Relaxed structures: amorphous Si58Ca28Al14 oxynitride with 7% N

A learned potential made each cell by melting and quenching, and DFT then relaxed it at 0 K.

A cell of the glass, with its volume free (Al6Ca11N4O58Si22), relaxed in r2SCAN+rVV10:
101
Lattice="11.0509 0 0 0 11.0509 0 0 0 11.0509" pbc="T T T"
O 5.782 2.454 0.129
Si 3.913 7.619 0.096
N 4.809 8.986 0.407
Si 7.798 4.918 0.482
O 10.185 8.363 0.534
Si 8.93 9.381 0.547
Si 10.233 4.837 0.564
O 7.448 8.721 0.591
Al 0.634 9.334 0.831
O 4.106 0.619 1.104
O 8.976 5.898 1.124
Si 5.55 3.263 1.543
O 9.713 1.672 1.631
Ca 2.291 2.234 1.628
O 6.742 4.417 1.611
O 3.383 7.061 1.554
O 4.082 3.867 1.702
O 0.674 10.859 1.826
O 10.881 4.168 1.883
Al 4.535 10.093 1.852
O 1.072 8.208 2.13
N 9.12 10.092 2.089
Si 10.234 0.362 2.331
O 5.933 2.24 2.722
Ca 9.902 7.507 2.714
Si 2.545 7.927 2.719
O 6.032 10.46 2.783
O 3.271 9.407 2.865
Al 7.843 10.089 3.384
Si 10.773 4.268 3.506
Ca 4.249 5.563 3.453
Si 6.182 0.921 3.61
O 2.414 1.853 3.872
O 1.285 4.138 3.891
O 10.505 0.576 3.959
O 10.123 5.654 3.984
O 2.543 7.003 3.988
N 7.735 0.707 4.098
Ca 1.667 10.849 4.154
O 8.27 8.623 4.307
O 9.723 3.299 4.395
O 4.953 0.873 4.67
Al 9.224 1.548 4.702
Si 2.294 3.164 4.786
O 3.592 4.075 5.093
O 4.963 6.459 5.392
Al 9.213 4.826 5.569
O 8.243 6.284 5.59
Si 8.601 7.825 5.702
O 1.211 9.727 5.912
Ca 2.781 6.267 6.077
O 1.42 2.945 6.163
O 10.157 8.102 6.158
Si 5.27 0.864 6.274
O 8.894 1.458 6.419
Ca 5.657 4.641 6.468
O 6.197 2.197 6.564
O 7.995 3.93 6.596
O 10.618 4.922 6.628
Ca 5.278 8.348 6.669
O 5.985 10.57 6.711
O 7.673 8.406 6.917
Si 0.154 9.143 6.914
O 3.792 0.995 6.958
Si 7.786 2.408 7.146
Si 0.768 4 7.206
O 3.502 7.551 7.729
O 1.799 5.092 7.819
O 10.322 10.142 7.859
Ca 7.901 10.646 7.938
O 0.994 8.183 8.031
O 6.322 6.491 8.127
Si 3.213 0.496 8.384
O 0.157 3.217 8.478
Si 7.457 7.696 8.457
O 3.112 9.945 8.496
O 1.753 1.129 8.551
Ca 10.735 6.327 8.635
Si 2.53 8.438 8.631
O 7.751 1.877 8.655
O 4.756 4.503 8.684
O 8.828 7.172 8.998
N 6.535 8.92 9.096
Si 5.647 5.624 9.355
O 4.238 1.041 9.521
Si 0.859 2.14 9.47
Al 10.695 10.611 9.517
Ca 2.688 4.82 9.87
O 10.667 1.255 9.958
O 6.957 5.28 10.244
O 2.603 7.793 10.168
O 0.977 9.862 10.292
O 9.071 10.361 10.293
O 4.684 6.365 10.465
O 1.794 2.84 10.574
O 0.255 5.408 10.618
Si 6.269 9.34 10.653
Ca 8.519 1.625 10.775
O 6.345 11.027 10.817
Si 5.073 1.006 10.877
O 8.99 3.874 11.013

A cell of the glass, with its volume free (Al5Ca11N5O57Si23), relaxed in r2SCAN+rVV10:
101
Lattice="11.0461 0 0 0 11.0461 0 0 0 11.0461" pbc="T T T"
O 5.547 3.888 0.109
O 1.13 7.766 0.073
Si 10.72 8.477 0.113
N 4.515 9.71 0.126
O 4.749 1.384 0.389
Si 3.798 0.108 0.643
Al 2.113 4.172 0.568
O 10.815 10.019 0.596
Ca 8.043 10.538 0.689
Si 4.791 2.848 1.048
Ca 10.017 2.617 1.325
O 9.911 7.657 1.296
Si 8.333 7.081 1.36
O 3.356 3.361 1.527
Ca 5.138 7.764 1.686
O 7.344 8.301 1.792
O 1.358 5.095 1.864
O 2.879 8.492 1.91
O 3.246 0.026 2.188
Si 10.781 10.659 2.155
O 6.591 0.211 2.293
O 0.311 1.07 2.429
O 5.656 2.757 2.412
Ca 0.884 7.229 2.509
O 9.285 10.402 2.605
O 8.214 2.317 2.729
O 8.435 6.109 2.718
Si 2.47 9.784 2.789
Si 6.785 1.658 2.937
O 0.841 9.639 2.876
O 10.483 3.793 3.194
Si 0.843 4.533 3.35
Ca 7.553 9.783 3.828
Ca 4.079 3.456 3.908
O 1.908 3.539 4.061
O 0.831 5.885 4.256
O 6.409 6.207 4.261
Si 8.05 6.396 4.299
O 4.471 7.811 4.269
O 2.795 9.807 4.363
Ca 1.564 1.4 4.599
O 6.392 1.677 4.557
Ca 9.02 3.111 4.652
O 3.798 1.448 4.826
O 8.551 7.871 4.804
O 4.016 5.294 5.145
Si 5.053 6.494 5.108
Si 4.093 9.194 5.127
N 5.425 10.177 5.223
Si 5.179 0.808 5.311
O 8.56 5.334 5.412
O 8.272 10.965 5.675
O 10.493 1.408 6.052
Ca 1.86 4.916 6.086
O 10.49 9.72 6.248
Al 9.491 8.262 6.321
O 10.386 3.975 6.41
Si 9.649 0.027 6.475
O 3.392 8.665 6.528
O 1.618 2.706 6.647
O 5.365 7.021 6.624
O 10.575 6.95 6.748
O 5.421 1.141 6.915
Al 9.63 5.49 6.912
Si 0.084 2.657 7.035
Ca 6.929 10.18 7.301
Si 4.243 7.752 7.563
O 8.259 8.403 7.587
O 9.222 0.261 8.062
O 3.193 6.709 8.281
O 3.219 0.583 8.432
Si 4.747 1.135 8.386
O 8.73 5.902 8.442
O 5.091 8.707 8.538
N 10.594 2.514 8.632
Ca 0.826 7.342 8.614
O 0.428 5.079 8.684
O 5.011 2.623 8.926
O 0.556 0.121 9.027
O 5.132 5.268 8.985
O 5.72 0.049 9.165
Si 10.18 0.958 9.234
Al 8.291 7.797 9.271
O 7.359 3.949 9.387
O 2.32 9.246 9.42
Si 2.095 10.857 9.383
Si 5.762 3.905 9.55
Si 11.01 3.858 9.628
Si 3.811 5.929 9.727
O 9.967 8.308 9.747
Si 8.383 5.147 9.87
Si 5.557 9.571 9.853
O 7.127 9.124 9.999
O 2.829 4.739 10.144
O 9.645 4.315 10.486
O 9.423 1.023 10.638
N 7.967 6.488 10.824
O 2.403 0.359 10.884
O 0.799 3.27 10.9
N 4.061 7.037 10.894
Al 2.894 8.402 10.993

A cell of the glass, with its volume free (Al6Ca10N4O57Si22), relaxed in r2SCAN+rVV10:
99
Lattice="11.062 0 0 0 11.062 0 0 0 11.062" pbc="T T T"
Ca 7.133 0.674 0.077
Si 1.84 9.319 0.131
Si 0.377 2.605 0.226
O 5.113 10.814 0.203
O 9.684 7.628 0.301
Al 1.57 5.602 0.434
O 8.972 10.303 0.406
O 1.155 3.938 0.593
O 4.909 4.001 0.789
O 3.119 2.052 1.044
O 1.043 8.197 0.991
Si 4.072 9.888 0.95
N 2.466 10.525 1.227
O 0.545 1.422 1.369
O 2.885 5.989 1.528
Si 10.704 7.574 1.552
Si 2.076 1.008 1.766
Si 4.235 2.938 1.797
O 0.164 6.005 1.806
O 7.981 1.308 2.261
O 5.349 1.884 2.296
O 4.692 9.169 2.261
Ca 8.759 10.182 2.638
O 10.043 8.265 2.823
O 3.582 3.882 2.95
Si 3.319 5.495 2.973
Si 6.636 1.391 3.165
O 2.24 1.312 3.35
Al 0.399 5.084 3.358
O 6.454 10.787 3.398
O 0.443 3.338 3.545
O 4.635 6.126 3.664
Si 5.267 9.722 3.665
O 1.983 5.815 4.03
Ca 9.327 2.014 4.218
Si 1.476 2.342 4.354
O 5.881 8.417 4.45
O 6.836 2.275 4.453
O 10.218 5.511 4.483
O 4.145 10.406 4.582
O 9.367 10.84 4.606
Si 4.893 7.148 4.923
Ca 9.686 7.697 4.95
N 3.346 7.888 5.197
O 0.522 1.372 5.267
O 2.447 3.163 5.286
O 8.829 3.585 5.647
Si 2.019 6.863 5.58
Ca 6.607 4.004 5.811
O 0.634 7.619 5.802
Si 3.391 9.539 5.763
Si 9.845 4.771 5.921
O 1.897 10.138 5.875
O 5.691 6.438 6.111
Si 9.168 10.51 6.186
O 8.542 9.015 6.326
Si 0.918 0.27 6.451
Al 2.774 4.115 6.646
O 8.912 5.976 6.638
O 8.02 0.552 6.674
O 4.485 3.716 6.918
O 0.017 4.457 6.878
N 2.367 5.888 6.902
O 4.31 9.541 7.083
N 10.585 10.688 7.099
Ca 6.527 8.511 7.178
O 1.845 0.954 7.573
O 6.42 2.356 7.794
Ca 0.12 8.537 8.021
Si 7.357 1.002 8.059
Al 0.996 5.309 8.197
Si 4.97 2.958 8.255
O 2.086 3.763 8.264
Si 9.063 5.917 8.293
O 10.584 6.368 8.607
Ca 3.825 6.254 8.74
Al 2.193 2.115 8.772
O 8.731 4.448 8.828
O 7.863 6.898 8.788
O 6.514 10.925 8.788
O 3.983 1.866 8.925
O 8.504 1.515 9.128
O 5.46 7.688 9.11
Ca 4.353 10.476 9.084
O 9.398 9.179 9.195
O 5.199 4.243 9.278
Ca 10.444 0.16 9.47
O 1.796 5.968 9.796
O 1.147 9.721 9.82
Al 8.653 3.118 9.886
Si 6.727 7.192 9.943
O 0.986 1.849 9.976
Si 5.994 4.308 10.722
Si 8.881 8.891 10.665
O 7.115 3.162 10.751
O 6.491 5.843 10.837
O 7.315 8.395 10.849
O 3.416 8.797 10.907
O 9.876 2.826 11.041

A cell of the glass, with its volume free (Al4Ca11N4O55Si22), relaxed in r2SCAN+rVV10:
96
Lattice="10.8787 0 0 0 10.8787 0 0 0 10.8787" pbc="T T T"
Si 9.887 1 0.14
O 6.581 7.176 0.104
O 3.96 7.677 0.078
O 9.846 2.683 0.225
O 4.641 3.385 0.658
Ca 7.188 3.687 0.848
O 3.729 0.959 0.932
Ca 3.681 5.398 1.128
O 5.743 9.389 1.185
O 6.305 1.567 1.25
Ca 1.743 0.302 1.425
O 8.405 5.737 1.528
Si 7 6.494 1.521
O 2.25 8.919 1.536
O 9.666 0.417 1.579
Si 4.777 1.982 1.559
Ca 10.495 4.74 1.722
O 5.871 5.383 1.917
O 1.962 4.493 2.528
Ca 7.813 0.848 2.753
O 6.792 7.589 2.759
Si 5.933 9.011 2.794
O 2.811 6.798 2.888
O 7.906 3.146 2.952
Si 2.858 8.411 2.968
O 4.48 2.28 3.189
O 4.36 8.844 3.249
O 10.581 3.16 3.391
O 1.993 0.617 3.574
Si 1.922 5.65 3.649
O 6.744 10.04 3.677
Si 9.112 3.223 4.031
O 1.728 8.865 4.024
Ca 6.756 5.384 4.116
O 0.431 6.054 4.079
Ca 1.791 2.747 4.204
Si 1.545 10.395 4.622
O 8.856 4.741 4.669
Si 4.788 2.404 4.812
O 10.814 10.597 4.909
O 5.047 4.026 5.035
O 2.755 5.222 4.98
N 8.875 1.912 5.173
O 6.151 1.692 5.283
Al 10.197 5.599 5.406
O 5.26 6.481 5.407
O 3.503 2.085 5.721
Si 4.238 5.31 5.704
Si 10.181 0.966 5.759
O 5.122 9.308 6.012
O 2.386 10.229 5.98
Ca 7.034 10.244 6.04
O 0.582 1.946 6.058
Al 7.403 2.375 6.317
O 9.772 7.019 6.311
O 10.817 4.428 6.475
Si 3.796 9.768 6.792
O 7.179 3.924 7.04
Ca 1.15 8.187 6.963
O 9.707 0.258 7.14
Si 0.499 3.136 7.242
O 3.905 5.361 7.297
O 7.9 8.587 7.331
Ca 5.557 7.607 7.494
O 4.214 0.228 7.588
Al 3.236 1.821 7.59
Si 8.846 7.342 7.639
O 3.292 8.44 7.572
O 7.541 1.337 7.716
N 2.071 3.439 7.709
O 7.702 6.194 8.033
Si 2.6 4.924 8.243
O 1.481 6.157 8.223
Si 9.056 1.21 8.297
O 1.925 0.934 8.394
N 10.155 2.593 8.384
Si 7.29 4.679 8.459
O 0.484 9.492 8.495
O 4.445 2.365 8.794
O 9.994 7.204 8.84
Si 1.291 10.626 9.197
O 5.989 4.676 9.41
O 5.581 9.095 9.399
Si 0.383 6.385 9.473
O 8.338 4.06 9.568
Si 9.933 3.661 9.732
O 3.254 4.884 9.749
Ca 4.857 0.342 9.753
O 8.862 0.63 9.801
Al 4.584 3.724 9.774
O 2.503 9.849 10.124
N 0.008 4.936 10.196
O 0.479 0.512 10.468
O 1.304 7.339 10.522
Si 2.479 8.401 10.85
Si 5.513 8.377 10.789

A cell of the glass, with its volume free (Al6Ca11N4O58Si22), relaxed in r2SCAN+rVV10:
101
Lattice="11.1002 0 0 0 11.1002 0 0 0 11.1002" pbc="T T T"
Si 4.629 5.078 0.057
O 2.612 0.766 0.258
O 5.525 8.704 0.253
Si 6.73 3.946 0.567
O 8.212 4.636 0.628
Ca 10.034 9.5 0.632
N 6.688 2.316 0.673
Ca 1.857 3.003 0.708
O 2.961 8.99 0.679
Si 4.185 7.935 0.808
O 10.692 0.594 0.888
Si 6.68 0.729 1.022
O 10.585 3.246 1.122
O 8.158 8.355 1.383
N 5.552 4.823 1.488
O 5.246 0.372 1.818
O 7.826 10.911 1.794
Si 10.579 1.83 1.926
Ca 1.705 10.781 2.207
Ca 8.141 6.245 2.259
O 4.329 7.462 2.343
Si 7.642 9.403 2.472
O 3.183 3.211 2.62
O 0.023 9.139 2.601
O 0.898 1.841 2.777
Al 4.681 4.049 2.89
O 9.395 1.711 3.026
Si 4.981 10.674 3.211
O 6.2 9.527 3.259
O 3.502 10.15 3.445
O 9.986 6.797 3.481
O 5.892 3.071 3.646
Si 5.07 6.79 3.646
O 6.64 6.746 3.669
Si 10.186 8.39 3.707
O 8.684 9.201 3.742
Al 2.008 2.797 3.851
O 4.321 5.377 4.017
O 5.488 0.519 4.459
Si 9.267 1.529 4.619
Si 6.121 2.002 4.752
O 1.493 4.164 4.774
O 4.529 7.772 4.884
O 2.698 1.624 4.982
O 7.686 1.591 4.967
Ca 2.34 8.744 4.951
O 10.805 8.544 5.207
O 9.649 0.13 5.289
O 10.111 2.765 5.293
Ca 11.019 5.652 5.251
Ca 7.356 10.26 5.452
O 1.141 10.595 5.508
Ca 3.255 4.828 6.026
Si 1.975 0.741 6.106
O 1.963 6.755 6.132
O 5.647 2.512 6.214
Al 10.524 9.996 6.215
Si 4.994 7.71 6.446
O 6.546 8.235 6.603
Si 10.77 2.629 6.777
O 0.979 1.723 6.942
O 4.041 8.935 6.979
O 8.743 9.392 7.034
O 4.819 6.266 7.088
O 5.523 0.025 7.192
O 2.907 0.139 7.294
O 11.075 4.096 7.348
O 10.826 6.769 7.467
Si 5.719 1.641 7.612
Si 1.352 6.804 7.619
O 9.719 1.807 7.706
O 8.147 3.983 7.847
Si 7.679 8.478 7.809
Si 4.17 10.37 7.762
O 11.068 10.179 7.896
Ca 6.561 5.334 8.186
O 7.209 1.556 8.253
O 1.794 5.453 8.447
O 8.181 7.034 8.378
O 4.607 2.245 8.527
Si 8.454 2.571 8.479
O 1.675 8.163 8.458
Si 0.53 4.456 8.919
Al 9.834 6.708 8.943
Si 0.462 9.118 8.992
O 6.807 9.126 9.023
N 4.236 10.175 9.441
Ca 0.028 1.088 9.57
O 0.963 3.09 9.641
O 10.349 8.273 9.703
N 10.416 5.227 9.829
O 9.091 2.545 9.977
Si 5.761 9.727 10.107
O 5.989 4.616 10.225
O 1.058 10.066 10.168
Ca 4.501 1.879 10.616
Al 2.779 10.298 10.6
O 6.459 11.071 10.678
O 3.525 3.979 10.876
Al 9.629 3.958 10.901
O 4.066 6.598 10.968

A cell of the glass, with its volume free (Al5Ca11N5O57Si23), relaxed in r2SCAN+rVV10:
101
Lattice="10.9691 0 0 0 10.9691 0 0 0 10.9691" pbc="T T T"
O 2.237 2.674 0.14
O 0.018 7.231 0.118
O 10.384 10.397 0.14
Al 8.919 3.134 0.38
O 8.796 8.482 0.506
O 10.347 4.141 0.649
O 5.436 10.598 0.566
Si 10.369 0.981 0.656
Si 4.803 1.117 0.903
Ca 7.178 6.339 0.882
O 5.187 4.826 1.033
Si 4.776 9.146 0.98
Si 10.006 7.685 1.342
O 7.679 4.053 1.386
O 5.845 8.042 1.444
N 8.999 1.606 1.462
O 5.863 2.147 1.517
O 0.7 1.262 1.627
Si 2.116 2.051 1.652
Si 6.115 3.748 1.742
Ca 3.091 5.337 1.688
N 3.4 0.921 1.887
O 9.322 6.336 1.902
Al 10.269 4.839 2.194
O 3.887 9.327 2.301
O 2.302 3.316 2.602
O 10.735 8.508 2.554
O 0.672 5.592 3.042
Si 9.155 2.031 3.074
Si 3.252 10.618 3.081
Al 5.652 7.653 3.19
O 1.682 10.174 3.216
O 10.037 3.421 3.312
O 5.918 4.014 3.364
O 7.16 6.748 3.414
O 4.138 6.796 3.422
Si 0.748 9.007 3.78
O 9.745 0.721 3.85
O 7.802 2.313 3.962
O 6.041 9.056 4.169
Ca 1.169 3.397 4.425
Si 7.014 3.619 4.453
Si 0.365 6.328 4.478
O 9.722 6.765 4.625
N 3.951 10.829 4.569
Si 8.086 6.472 4.702
N 1.437 7.67 4.659
O 8.04 4.817 4.921
Al 3.297 7.077 4.931
O 10.861 9.735 5.028
Si 10.429 0.383 5.276
Si 4.947 9.653 5.259
O 0.67 1.432 5.474
Ca 7.862 9.619 5.532
O 0.602 5.229 5.616
O 6.185 3.198 5.78
O 4.173 8.314 5.846
O 3.534 5.59 5.857
Ca 4.581 1.427 6.049
O 7.603 7.295 6.005
O 2.694 3.004 6.219
O 5.951 10.401 6.334
O 9.348 0.211 6.457
Ca 9.816 4.66 6.738
Si 3.303 4.381 6.887
Al 1.253 1.96 7.145
Ca 0.752 8.839 7.104
Si 6.294 3.455 7.409
O 1.304 0.097 7.544
O 10.751 2.86 7.574
O 4.786 4.09 7.646
O 7.455 4.617 7.625
Ca 6.019 6.814 7.64
O 3.959 0.434 7.931
O 6.647 2.034 8.009
O 2.253 4.867 8.029
Ca 9.036 1.5 8.399
O 2.739 9.107 8.418
Si 2.612 10.738 8.44
O 2.227 2.384 8.632
O 1.081 7.051 8.699
O 5.462 8.728 8.709
O 3.76 6.794 8.826
Ca 6.045 10.911 8.758
N 9.733 5.733 8.899
Si 8.176 5.083 9.14
Si 2.341 6.041 9.137
O 10.018 8.576 9.104
Si 4.001 8.367 9.183
Si 10.587 7.046 9.499
O 8.216 10.484 9.499
O 7.092 6.145 9.634
Ca 0.526 3.75 9.723
O 8.289 3.588 9.763
Si 2.9 1.774 9.933
O 2.394 0.211 10.002
O 10.282 1.879 10.271
Si 9.26 9.558 10.264
O 4.479 1.719 10.364
O 2.133 5.464 10.58
O 3.812 8.594 10.772
